Relaxed structures from a DFT study of these cases:
- dicarbonyl(cyclopentadienyl)(ethyl)ruthenium adsorbed on a full inhibitor layer of acetic acid (bound by AcOH → C2H3O2* + ½ H2; 7.6 per nm²) on bare Ru(0001)
- the reaction [C2H3O2]* + RuCpEt(CO)2 → [C2H3O2]Ru(C5H5)Et(CO)* + CO (RuCpEt(CO)2 = dicarbonyl(cyclopentadienyl)(ethyl)ruthenium) at a full inhibitor layer of acetic acid (bound by AcOH → C2H3O2* + ½ H2; 7.6 per nm²) on bare Ru(0001)
- the reaction RuCpEt(CO)2 → C9H9O2Ru* + H* (by C-H scission; RuCpEt(CO)2 = dicarbonyl(cyclopentadienyl)(ethyl)ruthenium) at a full inhibitor layer of acetic acid (bound by AcOH → C2H3O2* + ½ H2; 7.6 per nm²) on bare Ru(0001)
- the reaction RuCpEt(CO)2 → Ru(C5H5)Et(CO)* + CO* (RuCpEt(CO)2 = dicarbonyl(cyclopentadienyl)(ethyl)ruthenium) at a full inhibitor layer of acetic acid (bound by AcOH → C2H3O2* + ½ H2; 7.6 per nm²) on bare Ru(0001)
- dicarbonyl(cyclopentadienyl)(ethyl)ruthenium adsorbed on a full inhibitor layer of acetic acid (bound by AcOH → C2H3O2* + ½ H2; 7.6 per nm²), less one molecule per cell, on bare Ru(0001)
- the reaction RuCpEt(CO)2 → C9H9O2Ru* + H* (by C-H scission; RuCpEt(CO)2 = dicarbonyl(cyclopentadienyl)(ethyl)ruthenium) at a full inhibitor layer of acetic acid (bound by AcOH → C2H3O2* + ½ H2; 7.6 per nm²), less one molecule per cell, on bare Ru(0001)
- the reaction RuCpEt(CO)2 → Ru(C5H5)Et(CO)* + CO* (RuCpEt(CO)2 = dicarbonyl(cyclopentadienyl)(ethyl)ruthenium) at a full inhibitor layer of acetic acid (bound by AcOH → C2H3O2* + ½ H2; 7.6 per nm²), less one molecule per cell, on bare Ru(0001)
- the reaction [C2H3O2]* + RuCpEt(CO)2 → [C2H3O2]Ru(C5H5)Et(CO)* + CO (RuCpEt(CO)2 = dicarbonyl(cyclopentadienyl)(ethyl)ruthenium) at a full inhibitor layer of acetic acid (bound by AcOH → C2H3O2* + ½ H2; 7.6 per nm²), less one molecule per cell, on bare Ru(0001)

They can include metastable forms and reference structures, such as a clean host or a free molecule. Learned potentials proposed many of the starting structures, and made any amorphous part.

A slab (C33H46O26Ru101), relaxed in r2SCAN+rVV10 with the first 50 atoms held:
206
Lattice="13.485 0 0 -6.7425 11.6784 0 0 0 30" pbc="T T F"
Ru 0 1.557 6
Ru 2.697 1.557 6
Ru 5.394 1.557 6
Ru 8.091 1.557 6
Ru 10.788 1.557 6
Ru -1.349 3.893 6
Ru 1.348 3.893 6
Ru 4.045 3.893 6
Ru 6.742 3.893 6
Ru 9.439 3.893 6
Ru -2.697 6.229 6
Ru 0 6.229 6
Ru 2.697 6.229 6
Ru 5.394 6.229 6
Ru 8.091 6.229 6
Ru -4.046 8.564 6
Ru -1.349 8.564 6
Ru 1.348 8.564 6
Ru 4.045 8.564 6
Ru 6.742 8.564 6
Ru -5.394 10.9 6
Ru -2.697 10.9 6
Ru 0 10.9 6
Ru 2.697 10.9 6
Ru 5.394 10.9 6
Ru 1.348 0.779 8.126
Ru 4.045 0.779 8.126
Ru 6.742 0.779 8.126
Ru 9.439 0.779 8.126
Ru 12.136 0.779 8.126
Ru 0 3.114 8.126
Ru 2.697 3.114 8.126
Ru 5.394 3.114 8.126
Ru 8.091 3.114 8.126
Ru 10.788 3.114 8.126
Ru -1.349 5.45 8.126
Ru 1.348 5.45 8.126
Ru 4.045 5.45 8.126
Ru 6.742 5.45 8.126
Ru 9.439 5.45 8.126
Ru -2.697 7.786 8.126
Ru 0 7.786 8.126
Ru 2.697 7.786 8.126
Ru 5.394 7.786 8.126
Ru 8.091 7.786 8.126
Ru -4.046 10.121 8.126
Ru -1.349 10.121 8.126
Ru 1.348 10.121 8.126
Ru 4.045 10.121 8.126
Ru 6.742 10.121 8.126
Ru 0.003 1.562 10.248
Ru 4.05 3.889 10.249
Ru 2.688 6.224 10.243
Ru 5.388 6.223 10.248
Ru 4.045 8.569 10.241
Ru 2.701 1.552 10.255
Ru 5.399 1.556 10.258
Ru 8.09 1.557 10.254
Ru 10.793 1.562 10.26
Ru -1.348 3.893 10.257
Ru 1.351 3.896 10.254
Ru 6.747 3.894 10.261
Ru 9.443 3.888 10.267
Ru -2.705 6.229 10.252
Ru -0.004 6.23 10.252
Ru 8.092 6.221 10.254
Ru -4.044 8.559 10.254
Ru -1.35 8.567 10.257
Ru 1.35 8.566 10.25
Ru 6.748 8.566 10.25
Ru -5.402 10.895 10.26
Ru -2.696 10.898 10.26
Ru -0.005 10.898 10.259
Ru 2.695 10.905 10.254
Ru 5.401 10.908 10.25
Ru 5.393 7.782 12.234
Ru 1.352 0.75 12.286
Ru 4.074 0.792 12.296
Ru 6.775 0.751 12.296
Ru 9.484 0.796 12.3
Ru 12.142 0.78 12.292
Ru 0.038 3.114 12.294
Ru 2.68 3.119 12.289
Ru 5.395 3.09 12.295
Ru 8.098 3.122 12.301
Ru 10.824 3.14 12.311
Ru -1.37 5.447 12.284
Ru 4.039 5.445 12.273
Ru 9.4 5.44 12.309
Ru 1.336 5.481 12.294
Ru 6.685 5.472 12.306
Ru -2.693 7.796 12.297
Ru 0.023 7.775 12.287
Ru 2.734 7.802 12.277
Ru 8.084 7.785 12.28
Ru -4.064 10.144 12.301
Ru -1.367 10.095 12.306
Ru 1.338 10.134 12.293
Ru 4.045 10.106 12.273
Ru 6.726 10.074 12.307
O 1.395 0.579 14.341
O 12.008 0.754 14.342
O -1.448 5.336 14.337
O 4.112 5.454 14.324
O 0.186 7.646 14.345
O 7.965 7.845 14.328
O 4.025 9.926 14.336
O 6.952 0.569 14.35
O 9.762 0.844 14.36
O 4.225 0.939 14.365
O 5.338 2.887 14.362
O 0.265 3.102 14.355
O 2.505 3.142 14.356
O 8.131 3.299 14.351
O 11.017 3.342 14.399
O 9.143 5.308 14.373
O 6.345 5.604 14.417
O 1.304 5.704 14.365
O 3.019 7.929 14.356
O -2.627 7.954 14.35
O 6.657 9.67 14.399
O -1.48 9.889 14.372
O 1.283 10.279 14.367
O -4.168 10.357 14.389
C 10.893 0.809 14.925
C 4.839 1.881 14.934
C 1.385 3.108 14.931
C -1.926 4.342 14.944
C 8.562 4.333 14.931
C 5.204 5.482 14.945
C 0.809 6.717 14.924
C 7.291 8.715 14.936
C -2.069 8.922 14.931
C 3.578 8.908 14.921
C -4.749 11.329 14.944
C 0.777 11.285 14.933
C 10.898 0.821 16.424
C 4.995 1.798 16.427
C 1.379 3.114 16.433
C -1.846 4.404 16.442
C 8.388 4.37 16.422
C 5.103 5.349 16.441
C 0.967 6.851 16.414
C 7.21 8.547 16.428
C 3.764 8.842 16.41
C -2.078 8.907 16.434
C 0.827 11.346 16.431
C -4.759 11.404 16.444
H 6.498 7.749 16.634
H 5.992 2.139 16.702
H 7.384 4.032 16.664
H 5.244 4.298 16.684
H -0.809 4.564 16.725
H 1.838 6.291 16.75
H 3.889 7.809 16.728
H 1.079 7.906 16.659
H 4.624 9.439 16.703
H 2.647 0.533 16.75
H 7.764 0.689 16.752
H 4.847 0.775 16.763
H 11.896 1.036 16.802
H 10.176 1.551 16.787
H 0.514 2.571 16.811
H 2.295 2.683 16.822
H 1.324 4.151 16.768
H -2.427 5.261 16.786
H 8.557 5.373 16.807
H 4.107 5.639 16.771
H -2.848 8.232 16.801
H 8.18 8.226 16.808
H -1.104 8.553 16.774
H -2.233 9.915 16.817
H 1.594 10.684 16.822
H -0.144 11.034 16.822
H 3.842 11.519 16.786
H -5.765 11.648 16.784
H 4.262 2.443 16.914
H 11.277 3.492 16.906
H 9.086 3.673 16.887
H 0.075 6.473 16.917
H 2.881 9.245 16.907
H 6.876 9.453 16.925
H -4.421 10.475 16.892
H 5.873 5.915 16.959
H 0.4 9.398 18.694
H 2.55 7.802 18.868
O 5.498 10.596 19.049
O 8.825 1.497 19.147
C 4.438 10.553 19.503
C 9.091 0.453 19.555
C 0.961 9.182 19.589
C 2.094 8.343 19.682
Ru 2.754 10.47 20.255
C 0.69 9.702 20.898
C 2.534 8.333 21.045
H -0.119 10.364 21.161
H 3.365 7.771 21.44
H 10.773 0.789 21.607
C 1.652 9.161 21.786
C 3.58 11.531 21.939
H 5.471 10.475 22.127
H 9.461 0.116 22.558
C 4.594 10.722 22.728
H 1.726 9.379 22.84
H 4.18 9.782 23.098
H 4.946 11.286 23.6

A slab (C33H46O26Ru101), relaxed in r2SCAN+rVV10 with the first 50 atoms held:
206
Lattice="13.485 0 0 -6.7425 11.6784 0 0 0 30" pbc="T T F"
Ru 0 1.557 6
Ru 2.697 1.557 6
Ru 5.394 1.557 6
Ru 8.091 1.557 6
Ru 10.788 1.557 6
Ru -1.349 3.893 6
Ru 1.348 3.893 6
Ru 4.045 3.893 6
Ru 6.742 3.893 6
Ru 9.439 3.893 6
Ru -2.697 6.229 6
Ru 0 6.229 6
Ru 2.697 6.229 6
Ru 5.394 6.229 6
Ru 8.091 6.229 6
Ru -4.046 8.564 6
Ru -1.349 8.564 6
Ru 1.348 8.564 6
Ru 4.045 8.564 6
Ru 6.742 8.564 6
Ru -5.394 10.9 6
Ru -2.697 10.9 6
Ru 0 10.9 6
Ru 2.697 10.9 6
Ru 5.394 10.9 6
Ru 1.348 0.779 8.126
Ru 4.045 0.779 8.126
Ru 6.742 0.779 8.126
Ru 9.439 0.779 8.126
Ru 12.136 0.779 8.126
Ru 0 3.114 8.126
Ru 2.697 3.114 8.126
Ru 5.394 3.114 8.126
Ru 8.091 3.114 8.126
Ru 10.788 3.114 8.126
Ru -1.349 5.45 8.126
Ru 1.348 5.45 8.126
Ru 4.045 5.45 8.126
Ru 6.742 5.45 8.126
Ru 9.439 5.45 8.126
Ru -2.697 7.786 8.126
Ru 0 7.786 8.126
Ru 2.697 7.786 8.126
Ru 5.394 7.786 8.126
Ru 8.091 7.786 8.126
Ru -4.046 10.121 8.126
Ru -1.349 10.121 8.126
Ru 1.348 10.121 8.126
Ru 4.045 10.121 8.126
Ru 6.742 10.121 8.126
Ru 0.003 1.562 10.248
Ru 4.05 3.889 10.249
Ru 2.688 6.224 10.243
Ru 5.388 6.223 10.248
Ru 4.045 8.569 10.241
Ru 2.701 1.552 10.255
Ru 5.399 1.556 10.257
Ru 8.09 1.557 10.254
Ru 10.793 1.562 10.26
Ru -1.348 3.893 10.257
Ru 1.351 3.896 10.253
Ru 6.747 3.894 10.261
Ru 9.443 3.888 10.267
Ru -2.705 6.229 10.252
Ru -0.004 6.23 10.252
Ru 8.091 6.221 10.254
Ru -4.044 8.559 10.254
Ru -1.35 8.567 10.257
Ru 1.35 8.566 10.25
Ru 6.748 8.566 10.25
Ru -5.402 10.895 10.26
Ru -2.696 10.898 10.26
Ru -0.005 10.898 10.258
Ru 2.695 10.904 10.254
Ru 5.401 10.908 10.25
Ru 5.393 7.782 12.234
Ru 1.352 0.75 12.286
Ru 4.073 0.792 12.297
Ru 6.775 0.751 12.295
Ru 9.484 0.796 12.3
Ru 12.142 0.78 12.293
Ru 0.038 3.114 12.294
Ru 2.68 3.119 12.29
Ru 5.395 3.09 12.296
Ru 8.098 3.122 12.3
Ru 10.824 3.14 12.31
Ru -1.37 5.447 12.284
Ru 4.039 5.445 12.273
Ru 9.4 5.44 12.31
Ru 1.336 5.481 12.294
Ru 6.685 5.471 12.306
Ru -2.693 7.796 12.297
Ru 0.023 7.774 12.287
Ru 2.734 7.802 12.277
Ru 8.083 7.785 12.281
Ru -4.064 10.144 12.3
Ru -1.367 10.095 12.307
Ru 1.338 10.134 12.293
Ru 4.045 10.105 12.273
Ru 6.726 10.074 12.307
O 1.396 0.578 14.342
O 6.952 0.571 14.348
O 12.008 0.754 14.342
O -1.449 5.336 14.338
O 4.112 5.455 14.325
O 0.186 7.645 14.345
O 7.962 7.846 14.33
O 4.024 9.925 14.337
O 9.763 0.845 14.361
O 4.225 0.939 14.365
O 5.338 2.887 14.362
O 0.264 3.101 14.355
O 2.504 3.141 14.357
O 8.131 3.298 14.35
O 11.016 3.342 14.398
O 9.141 5.307 14.374
O 6.345 5.603 14.417
O 1.303 5.702 14.364
O 3.015 7.929 14.356
O -2.628 7.955 14.35
O 6.656 9.672 14.398
O -1.48 9.889 14.372
O 1.283 10.281 14.367
O -4.167 10.356 14.388
C 10.893 0.81 14.926
C 4.84 1.881 14.934
C 1.384 3.106 14.931
C -1.928 4.342 14.944
C 8.561 4.333 14.93
C 5.204 5.483 14.945
C 0.808 6.715 14.923
C 7.286 8.715 14.936
C -2.071 8.923 14.931
C 3.573 8.909 14.922
C -4.748 11.328 14.944
C 0.779 11.289 14.932
C 10.9 0.824 16.425
C 4.997 1.797 16.427
C 1.376 3.11 16.432
C -1.851 4.404 16.442
C 8.384 4.368 16.421
C 5.103 5.353 16.441
C 0.964 6.846 16.413
C 7.197 8.546 16.427
C 3.753 8.844 16.412
C -2.085 8.909 16.434
C -4.755 11.401 16.443
C 0.832 11.352 16.429
H 6.47 7.759 16.629
H 7.743 0.7 16.749
H 5.988 2.152 16.705
H 7.379 4.033 16.66
H 5.221 4.299 16.684
H -0.814 4.555 16.728
H 1.836 6.288 16.749
H 3.876 7.811 16.732
H 1.073 7.9 16.661
H 4.612 9.44 16.708
H 2.656 0.525 16.75
H 4.864 0.771 16.76
H 11.894 1.063 16.8
H 10.162 1.536 16.79
H 0.51 2.568 16.808
H 2.291 2.676 16.822
H 1.323 4.146 16.769
H -2.425 5.266 16.784
H 8.555 5.371 16.808
H 4.114 5.664 16.773
H 8.159 8.21 16.813
H -2.879 8.259 16.798
H -1.125 8.519 16.777
H -2.208 9.921 16.818
H 1.618 10.712 16.818
H -0.129 11.015 16.823
H 3.871 11.514 16.788
H -5.76 11.65 16.786
H 4.253 2.428 16.915
H 11.263 3.495 16.906
H 9.079 3.669 16.886
H 0.073 6.464 16.915
H 2.867 9.247 16.905
H 6.872 9.456 16.923
H -4.421 10.469 16.889
H 5.887 5.903 16.956
H 0.368 9.385 18.616
H 2.502 7.776 18.865
O 8.785 1.479 19.139
O 5.442 10.532 19.089
C 9.038 0.432 19.548
C 0.899 9.168 19.53
C 4.375 10.504 19.526
C 2.023 8.322 19.663
Ru 2.676 10.441 20.247
C 0.589 9.693 20.827
C 2.419 8.314 21.039
H -0.223 10.363 21.063
H 3.232 7.747 21.463
H 10.719 0.726 21.626
C 1.518 9.151 21.749
C 3.488 11.485 21.95
H 5.336 10.362 22.19
H 9.363 0.101 22.546
H 1.558 9.371 22.804
C 4.455 10.648 22.769
H 4 9.728 23.141
H 4.81 11.209 23.643

A slab (C33H46O26Ru101), relaxed in r2SCAN+rVV10 with the first 50 atoms held:
206
Lattice="13.485 0 0 -6.7425 11.6784 0 0 0 30" pbc="T T F"
Ru 0 1.557 6
Ru 2.697 1.557 6
Ru 5.394 1.557 6
Ru 8.091 1.557 6
Ru 10.788 1.557 6
Ru -1.349 3.893 6
Ru 1.348 3.893 6
Ru 4.045 3.893 6
Ru 6.742 3.893 6
Ru 9.439 3.893 6
Ru -2.697 6.229 6
Ru 0 6.229 6
Ru 2.697 6.229 6
Ru 5.394 6.229 6
Ru 8.091 6.229 6
Ru -4.046 8.564 6
Ru -1.349 8.564 6
Ru 1.348 8.564 6
Ru 4.045 8.564 6
Ru 6.742 8.564 6
Ru -5.394 10.9 6
Ru -2.697 10.9 6
Ru 0 10.9 6
Ru 2.697 10.9 6
Ru 5.394 10.9 6
Ru 1.348 0.779 8.126
Ru 4.045 0.779 8.126
Ru 6.742 0.779 8.126
Ru 9.439 0.779 8.126
Ru 12.136 0.779 8.126
Ru 0 3.114 8.126
Ru 2.697 3.114 8.126
Ru 5.394 3.114 8.126
Ru 8.091 3.114 8.126
Ru 10.788 3.114 8.126
Ru -1.349 5.45 8.126
Ru 1.348 5.45 8.126
Ru 4.045 5.45 8.126
Ru 6.742 5.45 8.126
Ru 9.439 5.45 8.126
Ru -2.697 7.786 8.126
Ru 0 7.786 8.126
Ru 2.697 7.786 8.126
Ru 5.394 7.786 8.126
Ru 8.091 7.786 8.126
Ru -4.046 10.121 8.126
Ru -1.349 10.121 8.126
Ru 1.348 10.121 8.126
Ru 4.045 10.121 8.126
Ru 6.742 10.121 8.126
Ru 0.004 1.561 10.246
Ru 1.35 3.898 10.25
Ru -2.705 6.231 10.246
Ru 0 6.229 10.249
Ru -4.043 8.559 10.249
Ru 1.352 8.566 10.246
Ru 4.048 8.568 10.244
Ru 6.743 8.563 10.249
Ru 2.703 1.551 10.253
Ru 5.398 1.559 10.259
Ru 8.09 1.557 10.253
Ru 10.793 1.56 10.259
Ru -1.348 3.892 10.253
Ru 4.051 3.891 10.252
Ru 6.745 3.901 10.264
Ru 9.443 3.887 10.264
Ru 2.691 6.224 10.252
Ru 5.391 6.223 10.264
Ru 8.082 6.216 10.259
Ru -1.35 8.568 10.252
Ru -5.403 10.892 10.259
Ru -2.696 10.9 10.259
Ru -0.005 10.899 10.256
Ru 2.697 10.905 10.254
Ru 5.402 10.907 10.251
Ru 5.392 7.778 12.248
Ru 1.351 0.745 12.28
Ru 4.075 0.793 12.305
Ru 6.776 0.753 12.296
Ru 9.484 0.797 12.304
Ru 12.143 0.778 12.292
Ru 0.037 3.113 12.289
Ru 2.673 3.112 12.282
Ru 5.398 3.092 12.291
Ru 8.101 3.125 12.296
Ru 10.827 3.138 12.308
Ru -1.371 5.446 12.277
Ru 4.029 5.447 12.288
Ru 9.407 5.439 12.3
Ru 1.337 5.482 12.298
Ru -2.691 7.797 12.293
Ru 0.023 7.774 12.278
Ru 2.73 7.81 12.275
Ru 8.089 7.784 12.268
Ru -4.063 10.144 12.3
Ru -1.368 10.096 12.302
Ru 1.336 10.137 12.29
Ru 4.048 10.107 12.275
Ru 6.728 10.064 12.313
Ru 6.671 5.472 12.356
H 4.015 4.733 14.188
O 1.377 0.567 14.327
O 6.943 0.568 14.348
O 12.008 0.746 14.337
O 5.361 2.89 14.328
O 0.252 3.085 14.349
O 2.486 3.097 14.338
O 8.169 3.299 14.328
O -1.435 5.33 14.321
O 9.205 5.296 14.346
O 0.159 7.641 14.319
O 8.037 7.84 14.289
O -2.618 7.954 14.343
O 2.939 7.99 14.342
O 4.021 9.94 14.341
O 9.764 0.846 14.365
O 4.225 0.957 14.379
O 11.044 3.331 14.392
O 1.301 5.714 14.37
O 6.664 9.61 14.403
O -1.482 9.892 14.355
O 1.265 10.276 14.359
O -4.166 10.361 14.385
O 6.449 5.617 14.486
C 10.896 0.805 14.927
C 4.828 1.917 14.932
C 1.37 3.066 14.929
C -1.885 4.325 14.935
C 8.65 4.312 14.914
C 0.768 6.719 14.924
C 7.349 8.678 14.926
C -2.058 8.92 14.926
C 3.52 8.952 14.929
C -4.765 11.323 14.94
C 0.723 11.26 14.934
H 3.719 6.353 14.951
C 4.152 5.365 15.09
C 5.594 5.47 15.422
H 3.585 4.852 15.865
C 10.918 0.807 16.426
C 4.966 1.946 16.419
C 1.386 3.052 16.424
C 8.581 4.287 16.404
C -1.742 4.37 16.426
C 0.855 6.85 16.412
C 7.352 8.485 16.409
C -2.055 8.92 16.424
C 3.659 8.871 16.416
C 0.684 11.269 16.432
C -4.81 11.397 16.436
H 6.029 2.015 16.647
O 5.963 5.485 16.629
H 6.907 7.512 16.623
H 7.573 4.017 16.692
H -0.7 4.562 16.662
H 1.073 7.886 16.663
H 8.388 8.43 16.746
H 4.608 9.31 16.717
H -5.841 11.564 16.747
H 7.981 0.455 16.8
H 2.518 0.578 16.756
H 11.909 1.068 16.79
H 10.172 1.503 16.808
H 0.553 2.469 16.811
H 2.331 2.668 16.798
H 4.51 2.852 16.826
H 9.269 3.525 16.773
H 1.294 4.075 16.787
H -2.329 5.204 16.813
H 8.823 5.259 16.827
H 1.615 6.2 16.832
H 3.592 7.841 16.76
H -2.688 8.124 16.811
H -1.033 8.773 16.773
H -2.39 9.891 16.788
H 1.104 10.355 16.842
H -0.351 11.363 16.757
H 3.918 11.488 16.783
H 4.542 1.06 16.885
H 11.433 3.443 16.898
H -0.111 6.603 16.854
H 6.823 9.272 16.937
H 2.859 9.441 16.89
H -4.418 10.499 16.898
H 5.302 7.587 17.939
H 7.364 2.684 18.371
C 3.553 5.133 18.572
O 2.388 5.102 18.701
Ru 5.35 5.065 18.674
C 5.419 7.159 18.931
C 6.852 3.274 19.113
H 6.443 7.383 19.255
H 4.992 2.11 19.445
H 8.283 4.967 19.47
C -0.528 5.432 19.523
H 3.387 7.646 19.528
C 5.607 2.965 19.678
O -0.489 4.315 19.664
C 7.341 4.491 19.689
C 4.412 7.773 19.887
H 4.58 8.85 20.024
C 5.274 4.021 20.595
C 6.365 4.938 20.621
H 4.454 7.314 20.879
H 4.393 4.07 21.215
H 6.428 5.821 21.238

A slab (C32H46O25Ru101), relaxed in r2SCAN+rVV10 with the first 50 atoms held:
204
Lattice="13.485 0 0 -6.7425 11.6784 0 0 0 30" pbc="T T F"
Ru 0 1.557 6
Ru 2.697 1.557 6
Ru 5.394 1.557 6
Ru 8.091 1.557 6
Ru 10.788 1.557 6
Ru -1.349 3.893 6
Ru 1.348 3.893 6
Ru 4.045 3.893 6
Ru 6.742 3.893 6
Ru 9.439 3.893 6
Ru -2.697 6.229 6
Ru 0 6.229 6
Ru 2.697 6.229 6
Ru 5.394 6.229 6
Ru 8.091 6.229 6
Ru -4.046 8.564 6
Ru -1.349 8.564 6
Ru 1.348 8.564 6
Ru 4.045 8.564 6
Ru 6.742 8.564 6
Ru -5.394 10.9 6
Ru -2.697 10.9 6
Ru 0 10.9 6
Ru 2.697 10.9 6
Ru 5.394 10.9 6
Ru 1.348 0.779 8.126
Ru 4.045 0.779 8.126
Ru 6.742 0.779 8.126
Ru 9.439 0.779 8.126
Ru 12.136 0.779 8.126
Ru 0 3.114 8.126
Ru 2.697 3.114 8.126
Ru 5.394 3.114 8.126
Ru 8.091 3.114 8.126
Ru 10.788 3.114 8.126
Ru -1.349 5.45 8.126
Ru 1.348 5.45 8.126
Ru 4.045 5.45 8.126
Ru 6.742 5.45 8.126
Ru 9.439 5.45 8.126
Ru -2.697 7.786 8.126
Ru 0 7.786 8.126
Ru 2.697 7.786 8.126
Ru 5.394 7.786 8.126
Ru 8.091 7.786 8.126
Ru -4.046 10.121 8.126
Ru -1.349 10.121 8.126
Ru 1.348 10.121 8.126
Ru 4.045 10.121 8.126
Ru 6.742 10.121 8.126
Ru 0.003 1.561 10.246
Ru 1.35 3.898 10.25
Ru -2.704 6.231 10.247
Ru 0 6.229 10.25
Ru -4.043 8.559 10.249
Ru 1.351 8.566 10.246
Ru 4.048 8.568 10.244
Ru 6.743 8.563 10.249
Ru 2.702 1.551 10.253
Ru 5.398 1.558 10.258
Ru 8.09 1.557 10.253
Ru 10.793 1.56 10.26
Ru -1.348 3.892 10.254
Ru 4.051 3.891 10.252
Ru 6.745 3.901 10.264
Ru 9.443 3.887 10.264
Ru 2.691 6.224 10.252
Ru 5.391 6.223 10.264
Ru 8.082 6.216 10.259
Ru -1.35 8.568 10.252
Ru -5.403 10.892 10.259
Ru -2.696 10.9 10.259
Ru -0.005 10.9 10.256
Ru 2.697 10.905 10.254
Ru 5.402 10.907 10.251
Ru 5.392 7.778 12.248
Ru 1.351 0.745 12.28
Ru 4.075 0.793 12.304
Ru 6.776 0.753 12.296
Ru 9.484 0.797 12.305
Ru 12.143 0.777 12.291
Ru 0.037 3.113 12.29
Ru 2.673 3.111 12.281
Ru 5.398 3.091 12.289
Ru 8.101 3.125 12.296
Ru 10.828 3.138 12.309
Ru -1.371 5.446 12.279
Ru 4.028 5.447 12.29
Ru 9.407 5.439 12.301
Ru 1.336 5.482 12.297
Ru -2.691 7.798 12.293
Ru 0.022 7.775 12.278
Ru 2.729 7.811 12.274
Ru 8.089 7.784 12.268
Ru -4.063 10.144 12.299
Ru -1.368 10.097 12.302
Ru 1.336 10.137 12.289
Ru 4.048 10.107 12.275
Ru 6.728 10.064 12.313
Ru 6.671 5.471 12.356
H 4.022 4.716 14.175
O 1.376 0.567 14.328
O 6.942 0.568 14.349
O 12.008 0.746 14.336
O 5.362 2.889 14.326
O 2.488 3.097 14.338
O 8.169 3.3 14.328
O -1.433 5.329 14.324
O 9.205 5.297 14.347
O 0.157 7.641 14.32
O 8.039 7.839 14.287
O -2.619 7.955 14.343
O 2.933 7.997 14.344
O 4.021 9.942 14.341
O 9.764 0.847 14.366
O 4.224 0.957 14.379
O 0.254 3.086 14.352
O 11.044 3.331 14.392
O 1.3 5.715 14.368
O 6.664 9.608 14.404
O -1.483 9.893 14.355
O 1.263 10.276 14.358
O -4.166 10.361 14.385
O 6.45 5.615 14.49
C 10.896 0.807 14.926
C 4.828 1.917 14.93
C 1.372 3.068 14.93
C -1.886 4.325 14.938
C 8.646 4.314 14.914
H 3.729 6.363 14.894
C 0.768 6.72 14.924
C 7.349 8.676 14.926
C -2.062 8.923 14.925
C 3.516 8.957 14.93
C -4.765 11.323 14.94
C 0.72 11.258 14.933
C 4.146 5.373 15.063
C 5.584 5.468 15.416
H 3.557 4.886 15.839
C 10.922 0.812 16.426
C 4.964 1.951 16.417
C 1.392 3.057 16.425
C 8.567 4.292 16.404
C -1.754 4.369 16.43
C 0.862 6.85 16.411
C 7.351 8.477 16.407
C -2.062 8.925 16.424
C 3.652 8.879 16.418
C 0.676 11.262 16.432
C -4.812 11.395 16.436
H 6.027 2.018 16.644
O 5.937 5.474 16.628
H 6.909 7.502 16.616
H 7.558 4.016 16.683
H -0.713 4.549 16.679
H 1.049 7.893 16.662
H 8.385 8.426 16.748
H 4.607 9.304 16.718
H -5.845 11.549 16.747
H 7.989 0.436 16.804
H 2.506 0.581 16.759
H 11.908 1.102 16.784
H 10.158 1.486 16.81
H 0.564 2.468 16.813
H 2.34 2.681 16.799
H 4.511 2.86 16.818
H 9.256 3.535 16.779
H 1.291 4.08 16.789
H -2.338 5.207 16.81
H 8.8 5.265 16.828
H 1.647 6.225 16.82
H 3.57 7.851 16.765
H -2.725 8.153 16.808
H -1.047 8.738 16.774
H -2.361 9.908 16.787
H 1.078 10.338 16.838
H -0.357 11.375 16.755
H 3.956 11.486 16.785
H 4.537 1.069 16.887
H 11.406 3.445 16.895
H -0.09 6.566 16.861
H 6.816 9.259 16.937
H 2.86 9.462 16.888
H -4.411 10.499 16.897
H 5.324 7.58 17.919
H 7.361 2.704 18.377
C 3.509 5.165 18.589
Ru 5.309 5.063 18.672
O 2.347 5.151 18.733
C 5.433 7.155 18.912
C 6.82 3.273 19.117
H 6.464 7.352 19.231
H 4.971 2.072 19.383
H 8.222 4.972 19.546
H 3.421 7.706 19.516
C 5.564 2.935 19.643
C 7.277 4.485 19.724
C 4.451 7.81 19.868
H 4.652 8.883 19.987
C 5.19 3.972 20.561
C 6.265 4.908 20.633
H 4.486 7.365 20.866
H 4.29 3.999 21.156
H 6.303 5.776 21.273
